Relaxed structures from a DFT study of an adlayer of NH2 on Al/Ir-terminated IrAl(110)

They can include metastable forms and reference structures, such as a clean host or a free molecule. Learned potentials proposed many of the starting structures, and made any amorphous part.

A slab (Al32H24Ir32N12), relaxed in rev-vdW-DF2 with the first 32 atoms held:
100
Lattice="10.4141 0 0 -3.4714 9.8185 0 0 0 22.5" pbc="T T F"
Ir 0.868 1.227 6
Al 3.471 1.227 6
Ir 6.075 1.227 6
Al 8.678 1.227 6
Al 0 3.682 6
Ir 2.603 3.682 6
Al 5.207 3.682 6
Ir 7.81 3.682 6
Ir -0.868 6.136 6
Al 1.736 6.136 6
Ir 4.339 6.136 6
Al 6.943 6.136 6
Al -1.736 8.591 6
Ir 0.868 8.591 6
Al 3.471 8.591 6
Ir 6.075 8.591 6
Al 0 0 8.126
Ir 2.603 0 8.126
Al 5.207 0 8.126
Ir 7.81 0 8.126
Ir -0.868 2.455 8.126
Al 1.736 2.455 8.126
Ir 4.339 2.455 8.126
Al 6.943 2.455 8.126
Al -1.736 4.909 8.126
Ir 0.868 4.909 8.126
Al 3.471 4.909 8.126
Ir 6.075 4.909 8.126
Ir -2.603 7.364 8.126
Al 0 7.364 8.126
Ir 2.603 7.364 8.126
Al 5.207 7.364 8.126
Ir 0.892 1.209 10.213
Ir 6.037 1.243 10.233
Al 8.678 1.239 10.214
Al 0.019 3.709 10.249
Ir 2.628 3.668 10.217
Ir 7.805 3.701 10.248
Ir 4.325 6.147 10.182
Al 3.472 8.591 10.244
Ir 6.094 8.593 10.212
Al 3.465 1.233 10.258
Al 5.179 3.709 10.262
Ir -0.904 6.131 10.274
Al 1.773 6.117 10.275
Al 6.931 6.117 10.281
Al -1.752 8.575 10.271
Ir 0.84 8.592 10.259
Ir -0.746 2.403 12.214
Ir 7.882 0.028 12.266
Ir 4.354 2.449 12.3
Ir 5.926 4.945 12.259
Ir 0.947 4.953 12.324
Al 5.134 7.305 12.298
Ir 2.675 7.351 12.345
Ir -0.884 9.801 12.324
Al 1.751 2.477 12.371
Al 7.049 2.47 12.376
Al 0.053 7.31 12.38
Ir 7.725 7.372 12.361
Al 1.86 9.775 12.39
Al 6.894 9.8 12.44
Al -1.488 4.746 12.758
N 5.122 1.135 13.872
N 6.671 3.683 13.864
Al 3.343 5.486 13.942
N -0.147 8.487 13.903
N 1.866 1.294 13.968
N 3.663 3.567 13.985
N -2.038 6.12 13.976
N 6.993 8.641 14.021
N -1.125 3.235 14.18
N 7.758 0.541 14.359
H 0.979 1.03 14.412
H 6.027 1.291 14.362
H 2.843 3.111 14.406
N 2.457 7.906 14.429
H 0.75 8.706 14.379
H 5.939 3.352 14.488
H 7.439 3.984 14.473
N 1.478 5.065 14.469
H 7.536 5.993 14.547
H 6.138 8.303 14.481
H 4.401 0.992 14.581
H -1.3 6.508 14.576
H -0.888 8.453 14.606
H 8.71 0.497 14.738
H 2.595 1.208 14.687
H 8.676 2.567 14.665
H -0.232 3.257 14.671
H 4.37 3.429 14.717
H -2.682 8.624 14.731
H 3.393 7.843 14.846
H 3.758 9.618 14.831
H 0.829 5.726 14.901
H 1.347 4.191 14.987
H 1.902 7.246 14.98
N 4.445 6.056 15.377
H 5.337 5.567 15.48
H 4.071 6.199 16.319

A slab (Al32H24Ir32N12), relaxed in rev-vdW-DF2 with the first 32 atoms held:
100
Lattice="10.4141 0 0 -3.4714 9.8185 0 0 0 22.5" pbc="T T F"
Ir 0.868 1.227 6
Al 3.471 1.227 6
Ir 6.075 1.227 6
Al 8.678 1.227 6
Al 0 3.682 6
Ir 2.603 3.682 6
Al 5.207 3.682 6
Ir 7.81 3.682 6
Ir -0.868 6.136 6
Al 1.736 6.136 6
Ir 4.339 6.136 6
Al 6.943 6.136 6
Al -1.736 8.591 6
Ir 0.868 8.591 6
Al 3.471 8.591 6
Ir 6.075 8.591 6
Al 0 0 8.126
Ir 2.603 0 8.126
Al 5.207 0 8.126
Ir 7.81 0 8.126
Ir -0.868 2.455 8.126
Al 1.736 2.455 8.126
Ir 4.339 2.455 8.126
Al 6.943 2.455 8.126
Al -1.736 4.909 8.126
Ir 0.868 4.909 8.126
Al 3.471 4.909 8.126
Ir 6.075 4.909 8.126
Ir -2.603 7.364 8.126
Al 0 7.364 8.126
Ir 2.603 7.364 8.126
Al 5.207 7.364 8.126
Ir 0.892 1.209 10.213
Ir 6.037 1.244 10.233
Al 8.677 1.24 10.214
Al 0.019 3.709 10.249
Ir 2.628 3.669 10.217
Ir 7.805 3.702 10.248
Ir 4.325 6.147 10.182
Al 3.472 8.591 10.244
Ir 6.094 8.594 10.212
Al 3.465 1.233 10.258
Al 5.179 3.71 10.262
Ir -0.904 6.132 10.274
Al 1.773 6.118 10.274
Al 6.93 6.117 10.282
Al -1.752 8.575 10.271
Ir 0.839 8.592 10.259
Ir -0.746 2.404 12.214
Ir 7.882 0.028 12.266
Ir 4.354 2.448 12.3
Ir 5.925 4.947 12.26
Ir 0.948 4.954 12.323
Al 5.134 7.306 12.298
Ir 2.676 7.351 12.345
Ir -0.884 9.801 12.324
Al 1.751 2.477 12.37
Al 7.048 2.472 12.376
Al 0.053 7.311 12.38
Ir 7.725 7.372 12.361
Al 1.861 9.776 12.39
Al 6.894 9.801 12.44
Al -1.486 4.747 12.76
N 5.121 1.135 13.872
N 6.67 3.684 13.864
Al 3.349 5.484 13.94
N -0.147 8.487 13.903
N 1.865 1.293 13.967
N 3.661 3.564 13.986
N -2.038 6.122 13.976
N 6.993 8.641 14.021
N -1.127 3.237 14.179
N 7.756 0.543 14.359
H 0.977 1.03 14.411
H 6.025 1.294 14.362
H 2.84 3.11 14.406
N 2.459 7.91 14.428
H 0.751 8.706 14.379
H 5.937 3.357 14.49
H 7.438 3.985 14.473
N 1.482 5.068 14.467
H 7.536 5.995 14.547
H 6.138 8.302 14.481
H 4.4 0.99 14.581
H -1.3 6.509 14.576
H -0.887 8.453 14.606
H 8.706 0.491 14.743
H 2.594 1.207 14.687
H 8.676 2.568 14.663
H -0.233 3.259 14.67
H 4.368 3.422 14.719
H -2.682 8.624 14.731
H 3.396 7.846 14.844
H 3.749 9.623 14.828
H 0.834 5.73 14.898
H 1.35 4.194 14.987
H 1.906 7.248 14.98
N 4.444 6.056 15.379
H 5.338 5.571 15.481
H 4.066 6.189 16.321

A slab (Al32H28Ir32N14), relaxed in rev-vdW-DF2 with the first 32 atoms held:
106
Lattice="10.4141 0 0 -3.4714 9.8185 0 0 0 22.5" pbc="T T F"
Ir 0.868 1.227 6
Al 3.471 1.227 6
Ir 6.075 1.227 6
Al 8.678 1.227 6
Al 0 3.682 6
Ir 2.603 3.682 6
Al 5.207 3.682 6
Ir 7.81 3.682 6
Ir -0.868 6.136 6
Al 1.736 6.136 6
Ir 4.339 6.136 6
Al 6.943 6.136 6
Al -1.736 8.591 6
Ir 0.868 8.591 6
Al 3.471 8.591 6
Ir 6.075 8.591 6
Al 0 0 8.126
Ir 2.603 0 8.126
Al 5.207 0 8.126
Ir 7.81 0 8.126
Ir -0.868 2.455 8.126
Al 1.736 2.455 8.126
Ir 4.339 2.455 8.126
Al 6.943 2.455 8.126
Al -1.736 4.909 8.126
Ir 0.868 4.909 8.126
Al 3.471 4.909 8.126
Ir 6.075 4.909 8.126
Ir -2.603 7.364 8.126
Al 0 7.364 8.126
Ir 2.603 7.364 8.126
Al 5.207 7.364 8.126
Ir 0.929 1.227 10.22
Ir 6.064 1.212 10.196
Al 8.668 1.196 10.214
Al 0.022 3.657 10.244
Ir 2.606 3.667 10.211
Ir 7.811 3.693 10.206
Ir -0.885 6.146 10.211
Ir 4.347 6.115 10.232
Al -1.72 8.617 10.246
Ir 0.886 8.578 10.235
Ir 6.056 8.602 10.188
Al 5.212 3.656 10.254
Al 1.738 6.101 10.27
Al 6.896 6.162 10.262
Al 3.473 8.569 10.32
Al 3.489 1.218 10.351
Ir 9.447 2.425 12.192
Ir -2.614 7.398 12.224
Al 6.938 2.346 12.329
Ir 4.464 2.371 12.341
Ir 0.878 4.704 12.303
Al 3.509 4.85 12.298
Ir 6.176 4.851 12.316
Al -1.688 4.99 12.341
Al 0.091 7.344 12.311
Ir 2.659 7.271 12.327
Ir 4.459 9.689 12.289
Al 0.035 0.089 12.355
Ir -0.822 9.786 12.376
Al 5.197 0.424 13.851
N -0.454 1.288 13.941
Al 1.919 3.042 13.945
N 6.972 3.537 13.901
N 3.1 5.872 13.935
Al 5.311 7.83 13.856
N -0.433 8.24 13.946
N -0.624 5.03 13.957
N 2.103 8.355 14.016
N 2.108 1.118 14.077
N 5.7 5.933 14.05
N 7.071 0.65 14.213
H -1.398 8.059 14.227
H 9.06 0.976 14.306
N 3.81 3.095 14.297
H 2.162 5.667 14.294
H 7.806 3.887 14.388
N 7.153 8.056 14.371
H 7.359 1.599 14.475
H -0.531 5.919 14.465
H 6.614 5.899 14.51
H 1.319 0.7 14.569
H 6.204 3.457 14.578
H 4.15 4.017 14.56
H -0.479 4.252 14.612
H 1.472 7.776 14.569
H 2.959 8.38 14.576
H 2.907 1.024 14.711
H -0.049 1.912 14.661
H 5.099 5.407 14.686
H 3.623 6.307 14.7
H 0.056 8.652 14.745
H -3.036 9.015 14.652
H 7.413 0.004 14.958
H 4.103 2.424 15.039
H 7.439 7.453 15.152
N 1.069 3.293 15.625
N 4.593 8.15 15.63
N 4.595 0.709 15.673
H 0.952 4.226 16.025
H 3.862 0.259 16.224
H 3.843 7.72 16.176
H 5.404 0.78 16.297
H 5.34 8.36 16.296
H 1.443 2.712 16.382

A slab (Al32H28Ir32N14), relaxed in rev-vdW-DF2 with the first 32 atoms held:
106
Lattice="10.4141 0 0 -3.4714 9.8185 0 0 0 22.5" pbc="T T F"
Ir 0.868 1.227 6
Al 3.471 1.227 6
Ir 6.075 1.227 6
Al 8.678 1.227 6
Al 0 3.682 6
Ir 2.603 3.682 6
Al 5.207 3.682 6
Ir 7.81 3.682 6
Ir -0.868 6.136 6
Al 1.736 6.136 6
Ir 4.339 6.136 6
Al 6.943 6.136 6
Al -1.736 8.591 6
Ir 0.868 8.591 6
Al 3.471 8.591 6
Ir 6.075 8.591 6
Al 0 0 8.126
Ir 2.603 0 8.126
Al 5.207 0 8.126
Ir 7.81 0 8.126
Ir -0.868 2.455 8.126
Al 1.736 2.455 8.126
Ir 4.339 2.455 8.126
Al 6.943 2.455 8.126
Al -1.736 4.909 8.126
Ir 0.868 4.909 8.126
Al 3.471 4.909 8.126
Ir 6.075 4.909 8.126
Ir -2.603 7.364 8.126
Al 0 7.364 8.126
Ir 2.603 7.364 8.126
Al 5.207 7.364 8.126
Ir 0.902 1.24 10.192
Ir 6.074 1.218 10.218
Al 8.682 1.211 10.246
Al -0.022 3.703 10.245
Ir 2.589 3.675 10.227
Al 5.212 3.665 10.248
Ir 7.792 3.676 10.19
Ir -0.887 6.13 10.185
Al 1.745 6.145 10.244
Ir 4.362 6.135 10.217
Al -1.733 8.563 10.248
Ir 0.877 8.608 10.249
Ir 6.061 8.566 10.173
Al 3.475 1.198 10.319
Al 6.947 6.123 10.312
Al 3.49 8.617 10.351
Ir -0.714 2.434 12.231
Ir 0.891 4.872 12.242
Al 6.929 9.745 12.164
Ir 4.417 2.334 12.287
Al 7.047 2.389 12.306
Ir 6.167 4.819 12.315
Al 3.579 4.928 12.283
Ir -2.469 7.198 12.299
Ir 2.66 7.341 12.315
Al 0.059 7.38 12.326
Ir 4.529 9.736 12.38
Ir -0.978 9.777 12.351
Al 1.891 2.562 12.81
Al -1.537 5.2 13.838
Al 5.327 0.577 13.909
N 6.673 3.44 13.914
N 3.116 5.914 13.899
Al 5.322 7.843 13.88
N -0.374 8.439 13.95
N 1.471 1.058 14.008
N 5.65 5.934 14.009
N 2.161 8.479 14.002
N 3.323 2.998 14.09
N -1.098 3.272 14.136
H 0.473 0.987 14.243
H 2.173 5.702 14.225
N 7.216 0.671 14.297
H 5.754 3.242 14.325
N 0.292 5.489 14.35
N 7.177 8.013 14.252
H -1.266 8.143 14.344
H 3.46 3.967 14.392
H 7.573 1.59 14.54
H 6.525 5.933 14.539
H -2.865 8.939 14.469
H -0.185 3.252 14.599
H 5.023 5.379 14.591
H 0.465 6.46 14.624
H 1.5 7.962 14.579
H 3.02 8.461 14.553
H 8.721 2.715 14.749
H 7.251 3.827 14.667
H 3.626 6.352 14.67
H 0.124 8.955 14.683
H 2.02 0.922 14.864
H 3.651 2.389 14.858
H 7.569 0.014 15.026
H 7.509 7.357 14.994
H 0.633 4.888 15.109
N 4.608 0.881 15.646
N 8.151 5.612 15.594
N 4.656 8.123 15.669
H 3.705 0.677 16.075
H 7.386 5.199 16.132
H 3.855 7.768 16.192
H -1.497 5.743 16.259
H 5.436 8.156 16.331
H 5.301 0.82 16.396

A slab (Al32H28Ir32N14), relaxed in rev-vdW-DF2 with the first 32 atoms held:
106
Lattice="10.4141 0 0 -3.4714 9.8185 0 0 0 22.5" pbc="T T F"
Ir 0.868 1.227 6
Al 3.471 1.227 6
Ir 6.075 1.227 6
Al 8.678 1.227 6
Al 0 3.682 6
Ir 2.603 3.682 6
Al 5.207 3.682 6
Ir 7.81 3.682 6
Ir -0.868 6.136 6
Al 1.736 6.136 6
Ir 4.339 6.136 6
Al 6.943 6.136 6
Al -1.736 8.591 6
Ir 0.868 8.591 6
Al 3.471 8.591 6
Ir 6.075 8.591 6
Al 0 0 8.126
Ir 2.603 0 8.126
Al 5.207 0 8.126
Ir 7.81 0 8.126
Ir -0.868 2.455 8.126
Al 1.736 2.455 8.126
Ir 4.339 2.455 8.126
Al 6.943 2.455 8.126
Al -1.736 4.909 8.126
Ir 0.868 4.909 8.126
Al 3.471 4.909 8.126
Ir 6.075 4.909 8.126
Ir -2.603 7.364 8.126
Al 0 7.364 8.126
Ir 2.603 7.364 8.126
Al 5.207 7.364 8.126
Ir 0.908 1.195 10.19
Ir 6.075 1.241 10.205
Al 8.664 1.27 10.234
Al 0.002 3.653 10.247
Ir 2.597 3.695 10.195
Ir 7.784 3.695 10.219
Ir -0.857 6.105 10.213
Al 6.93 6.124 10.25
Ir 4.364 6.153 10.245
Ir 0.84 8.612 10.209
Al 3.432 8.626 10.226
Ir 6.063 8.583 10.228
Al 3.508 1.23 10.315
Al 5.22 3.652 10.278
Al 1.724 6.173 10.251
Al -1.714 8.557 10.271
Ir 7.749 0.076 12.22
Ir 2.552 7.503 12.24
Ir -0.719 2.335 12.252
Al 8.639 4.811 12.331
Ir 0.865 4.912 12.281
Ir 6.043 4.883 12.298
Al 3.405 4.957 12.304
Ir 7.845 7.231 12.267
Al -3.398 9.783 12.304
Ir -0.834 9.814 12.329
Ir 4.241 2.587 12.353
Al 5.217 7.421 12.649
Al 0.003 7.374 12.761
Al 1.747 2.438 12.865
Al 7.495 1.998 13.716
Al 2.333 9.701 13.748
N 6.909 3.786 13.927
N -0.648 4.881 13.861
N 2.324 4.994 13.915
N 5.114 5.959 13.949
N -2.367 9.788 13.92
N 3.947 0.019 14.015
N 5.204 8.892 13.97
H 4.223 5.606 14.319
H 6.088 9.278 14.324
N 9.213 2.129 14.443
N 4.48 2.923 14.422
H 5.981 3.584 14.42
H -0.269 4.103 14.395
H -0.546 5.759 14.399
H 2.113 5.889 14.353
N 7.651 7.193 14.418
N 2.637 7.915 14.405
H -2.232 8.879 14.401
H 1.298 0.776 14.537
H 3.59 0.835 14.511
H 2.059 4.192 14.53
H 7.528 4.33 14.542
H 0.232 8.99 14.604
H 3.929 3.741 14.698
H 5.811 5.856 14.689
H 6.712 7.43 14.744
H 9.716 1.311 14.786
N 1.661 2.529 14.842
H 7.845 6.249 14.77
N -0.066 7.373 14.786
H 3.469 7.506 14.833
H 4.561 8.878 14.76
H 1.806 7.652 14.94
H 4.188 2.187 15.069
H 9.333 2.887 15.118
H -1.045 7.489 15.094
N 6.519 1.06 15.175
H 0.798 2.488 15.377
H 2.43 2.448 15.504
H 0.402 6.798 15.492
H 5.884 1.631 15.734
H 7.169 0.613 15.827

A slab (Al32H32Ir32N16), relaxed in rev-vdW-DF2 with the first 32 atoms held:
112
Lattice="10.4141 0 0 -3.4714 9.8185 0 0 0 22.5" pbc="T T F"
Ir 0.868 1.227 6
Al 3.471 1.227 6
Ir 6.075 1.227 6
Al 8.678 1.227 6
Al 0 3.682 6
Ir 2.603 3.682 6
Al 5.207 3.682 6
Ir 7.81 3.682 6
Ir -0.868 6.136 6
Al 1.736 6.136 6
Ir 4.339 6.136 6
Al 6.943 6.136 6
Al -1.736 8.591 6
Ir 0.868 8.591 6
Al 3.471 8.591 6
Ir 6.075 8.591 6
Al 0 0 8.126
Ir 2.603 0 8.126
Al 5.207 0 8.126
Ir 7.81 0 8.126
Ir -0.868 2.455 8.126
Al 1.736 2.455 8.126
Ir 4.339 2.455 8.126
Al 6.943 2.455 8.126
Al -1.736 4.909 8.126
Ir 0.868 4.909 8.126
Al 3.471 4.909 8.126
Ir 6.075 4.909 8.126
Ir -2.603 7.364 8.126
Al 0 7.364 8.126
Ir 2.603 7.364 8.126
Al 5.207 7.364 8.126
Ir 0.886 1.224 10.217
Ir 6.059 1.222 10.194
Al 8.686 1.219 10.244
Ir 2.588 3.677 10.194
Al 5.215 3.673 10.244
Ir 7.829 3.678 10.217
Ir -0.884 6.131 10.194
Al 1.743 6.128 10.244
Ir 4.357 6.133 10.217
Al -1.728 8.583 10.244
Ir 0.886 8.588 10.217
Ir 6.059 8.586 10.194
Al 3.47 1.221 10.299
Al -0.001 3.675 10.299
Al 6.941 6.13 10.299
Al 3.47 8.584 10.299
Ir -0.809 2.405 12.317
Ir 4.417 2.361 12.27
Al 6.988 2.427 12.289
Ir 0.945 4.817 12.271
Al 3.516 4.882 12.29
Ir 6.134 4.859 12.318
Ir -2.526 7.271 12.27
Al 0.045 7.337 12.29
Ir 2.662 7.314 12.318
Ir 4.417 9.726 12.271
Al -3.426 9.791 12.29
Ir -0.809 9.768 12.318
Al 5.243 0.473 13.804
Al 1.773 2.929 13.804
Al -1.699 5.383 13.803
Al 5.244 7.837 13.804
N 10.03 1.016 13.92
N 6.558 3.47 13.92
N 3.087 5.925 13.92
N -0.384 8.38 13.92
N 2.136 1.05 14.011
N 9.078 3.505 14.011
N 5.608 5.959 14.011
N 2.136 8.414 14.011
N 7.103 0.684 14.216
N 3.633 3.139 14.217
N 0.161 5.594 14.217
N 7.104 8.049 14.216
H 9.092 0.81 14.268
H 5.62 3.263 14.267
H 2.149 5.719 14.268
H -1.323 8.173 14.267
H 7.313 1.651 14.475
H 3.842 4.106 14.475
H 0.37 6.56 14.475
H -3.101 9.015 14.474
H 1.516 0.505 14.607
H 2.999 1.083 14.555
H 8.457 2.96 14.605
H -0.473 3.538 14.556
H 4.988 5.414 14.607
H 6.471 5.993 14.555
H 1.515 7.869 14.606
H 2.999 8.447 14.556
H 0.118 1.479 14.683
H 7.059 3.933 14.684
H 3.589 6.388 14.683
H 0.117 8.843 14.684
H 7.453 0.057 14.974
H 3.982 2.511 14.974
H 0.51 4.965 14.974
H 7.452 7.421 14.974
N 4.623 0.833 15.612
N 1.152 3.289 15.613
N 8.094 5.743 15.612
N 4.624 8.198 15.612
H 3.857 0.466 16.181
H 5.431 0.893 16.238
H 0.388 2.918 16.181
H 1.96 3.353 16.237
H 7.331 5.37 16.18
H -1.512 5.807 16.237
H 3.86 7.828 16.181
H 5.433 8.261 16.236

A slab (Al32H32Ir32N16), relaxed in rev-vdW-DF2 with the first 32 atoms held:
112
Lattice="10.4141 0 0 -3.4714 9.8185 0 0 0 22.5" pbc="T T F"
Ir 0.868 1.227 6
Al 3.471 1.227 6
Ir 6.075 1.227 6
Al 8.678 1.227 6
Al 0 3.682 6
Ir 2.603 3.682 6
Al 5.207 3.682 6
Ir 7.81 3.682 6
Ir -0.868 6.136 6
Al 1.736 6.136 6
Ir 4.339 6.136 6
Al 6.943 6.136 6
Al -1.736 8.591 6
Ir 0.868 8.591 6
Al 3.471 8.591 6
Ir 6.075 8.591 6
Al 0 0 8.126
Ir 2.603 0 8.126
Al 5.207 0 8.126
Ir 7.81 0 8.126
Ir -0.868 2.455 8.126
Al 1.736 2.455 8.126
Ir 4.339 2.455 8.126
Al 6.943 2.455 8.126
Al -1.736 4.909 8.126
Ir 0.868 4.909 8.126
Al 3.471 4.909 8.126
Ir 6.075 4.909 8.126
Ir -2.603 7.364 8.126
Al 0 7.364 8.126
Ir 2.603 7.364 8.126
Al 5.207 7.364 8.126
Ir 0.888 1.238 10.195
Ir 6.092 1.208 10.204
Al 5.236 3.645 10.232
Ir 7.857 3.647 10.184
Ir 2.609 3.671 10.197
Ir -0.848 6.147 10.195
Ir 4.356 6.117 10.203
Ir 0.873 8.58 10.197
Al 3.501 8.554 10.232
Ir 6.122 8.556 10.183
Al 8.717 1.227 10.273
Al 3.442 1.262 10.279
Al 0.01 3.689 10.299
Al 6.981 6.136 10.272
Al 1.706 6.171 10.279
Al -1.725 8.598 10.299
Al 5.045 0.032 12.195
Al 3.309 4.941 12.195
Ir 6.106 4.905 12.187
Ir 4.371 9.812 12.187
Ir 2.406 0.141 12.297
Ir 4.383 2.523 12.305
Ir 9.453 2.527 12.305
Ir 0.67 5.05 12.298
Ir 2.647 7.432 12.304
Ir 7.716 7.437 12.305
Al 7.351 2.154 13.459
Al -1.482 4.65 13.541
Al 5.614 7.066 13.458
Al -3.217 9.561 13.54
Al 1.876 2.191 13.742
Al 0.139 7.099 13.741
N 4.001 4.069 13.773
N 2.265 8.978 13.772
N 5.524 1.938 13.969
N 1.472 4.115 14.015
H 4.959 4.333 14.044
N 3.787 6.847 13.969
N -0.263 9.024 14.014
H 3.223 9.242 14.045
N 7.075 4.521 14.065
N 5.341 9.43 14.065
N -0.021 2.048 14.174
N -1.757 6.958 14.173
H 5.413 0.975 14.309
H 3.678 5.884 14.309
H 2.188 4.693 14.446
H 0.452 9.602 14.446
H 3.585 3.534 14.581
H 1.849 8.443 14.58
H 8.473 0.409 14.674
H 6.986 3.729 14.737
H 0.722 4.13 14.72
H 6.737 5.319 14.673
H 5.254 8.638 14.739
H -1.014 9.039 14.72
H -0.398 1.289 14.751
H 5.211 2.523 14.751
H -0.261 2.852 14.801
H -2.134 6.199 14.75
H 3.474 7.431 14.752
H -1.997 7.761 14.801
N 7.744 1.911 15.35
N 2.76 2.126 15.446
N -0.932 4.472 15.416
N 6.008 6.821 15.35
N 1.022 7.036 15.447
N -2.666 9.382 15.416
H 1.35 0.332 15.821
H 3.347 1.362 15.786
H -0.387 5.24 15.822
H 1.609 6.273 15.789
H 8.538 2.235 15.901
H 6.803 7.144 15.901
H 7.006 1.637 16.002
H 5.27 6.546 16.002
H 8.735 4.253 16.079
H 7.001 9.164 16.08
H 0.494 7.389 16.25
H 2.232 2.478 16.25
